Tetragonal RhAl4Ge from first principles

The starting structure is a guess, made by putting other elements into another crystal's structure, and relaxing or resizing it with learned potentials.

Method
r2SCAN: meta-GGA DFT (VASP), gave the structure
PBEsol: plane-wave DFT (Quantum ESPRESSO), relaxed for itself
MACE-MPA-0: machine-learned potential, relaxed for itself

Computing times, on virtual CPUs of a shared AMD EPYC server
Method | k-points | One run
r2SCAN (VASP) | 8×8×8 | not given
r2SCAN (GPAW) | 8×8×8 | 5 min on 8 CPUs
PBEsol (Quantum ESPRESSO) | 8×8×8 | not given
SCAN+rVV10 (VASP) | 8×8×8 | not given
MACE-MPA-0 | n/a | under 1 s on 1 CPU
PBEsol+DMFT (w2dynamics) | 6×6×6 | not given
One run is the wall time to compute the 12-atom cell from scratch, at fixed geometry with those k-points, plus any analysis of its bands, orbitals and charges, which differs between methods. DMFT's k-points and times are for primitive cells, which can have fewer atoms, and one run covers its bands and all the iterations of its loop.

The density of states is a broadened average over interpolated bands, and can be 20% or more from the value at the Fermi level itself.

Structure
The crystal is tetragonal (I41/amd). Its primitive cell in extended XYZ format, in Å:
12
Lattice="-2.9836 2.9836 5.8815 2.9836 -2.9836 5.8815 2.9836 2.9836 -5.8815" pbc="T T T"
Al 4.34 1.492 1.47
Al 1.627 1.492 1.47
Al 1.492 4.34 -1.47
Al 1.492 1.627 -1.47
Al -1.357 1.492 7.352
Al 1.357 1.492 7.352
Al 1.492 -1.357 4.411
Al 1.492 1.357 4.411
Ge 0 0 0
Ge 0 2.984 2.941
Rh 2.984 0 2.941
Rh 0 0 5.882

Stability
At 0 K, MACE-MPA-0 finds no imaginary vibration at the zone centre.

Properties
Property | Method and value
Formation energy (eV/atom) | r2SCAN gives −0.471, PBEsol gives −0.425, MACE-MPA-0 gives −0.407
Volume per atom (Å³) | r2SCAN gives 17.45, PBEsol gives 17.40, MACE-MPA-0 gives 17.82
Bulk modulus (GPa) | MACE-MPA-0 gives 89
Density of states within 0.4 eV of E_F (states/eV per atom) | r2SCAN gives 0.26, PBEsol gives 0.27

It has no band gap in r2SCAN. Dynamical mean-field theory (PBEsol+DMFT in w2dynamics; U = 4.5 eV and J = 0.67 eV on Rh d) describes the paramagnet at 600 K. Such results depend on U and J. The paramagnet is a Fermi liquid. It has a mass enhancement of 1.0 and no large unscreened d moment.